Relaxed structures from a DFT study of a free-standing 0.44 nm diameter [001] nanowire of MoSi2 (I4/mmm); 9 atoms per repeat

They can include metastable forms, forms that only their symmetry keeps from distorting, and reference structures, such as a clean host or a free molecule. Many lattices were held, and may come from another functional.

A wire (3 Mo and 6 Si atoms), relaxed in PBEsol:
9
Lattice="7.8199 0 0 0 14.4 0 0 -7.2 12.4708" pbc="T F F"
Mo 3.935 4.023 4.63
Si 1.618 4.273 5.257
Si 6.239 4.329 5.301
Si 5.125 2.264 6.136
Si 2.736 2.252 6.159
Mo 0.01 2.842 6.394
Mo 3.924 4.557 6.802
Si 1.707 3.939 7.708
Si 6.123 3.921 7.731

A wire (3 Mo and 6 Si atoms), relaxed in PBEsol:
9
Lattice="7.8199 0 0 0 14.4 0 0 -7.2 12.4708" pbc="T F F"
Si 1.462 4.043 4.94
Si 6.358 4.043 4.94
Mo 3.91 4.446 5.149
Si 2.722 2.346 6.235
Si 5.098 2.346 6.235
Mo 0 2.644 6.235
Mo 3.91 4.446 7.322
Si 1.462 4.043 7.531
Si 6.358 4.043 7.531

A wire (3 Mo and 6 Si atoms), relaxed in r2SCAN:
9
Lattice="7.8199 0 0 0 14.4 0 0 -7.2 12.4708" pbc="T F F"
Mo 3.934 4.046 4.611
Si 1.638 4.253 5.267
Si 6.217 4.304 5.307
Si 5.105 2.253 6.141
Si 2.757 2.243 6.161
Mo 0.009 2.883 6.382
Mo 3.923 4.561 6.813
Si 1.719 3.935 7.708
Si 6.113 3.923 7.729

A wire (3 Mo and 6 Si atoms, spin-polarized), relaxed in r2SCAN:
9
Lattice="7.8199 0 0 0 14.4 0 0 -7.2 12.4708" pbc="T F F"
Mo 3.927 4.105 4.64
Si 1.576 4.244 5.247
Si 6.274 4.265 5.26
Si 5.109 2.282 6.144
Si 2.748 2.275 6.151
Mo 0.012 2.788 6.428
Mo 3.924 4.57 6.832
Si 1.709 3.934 7.704
Si 6.136 3.936 7.711
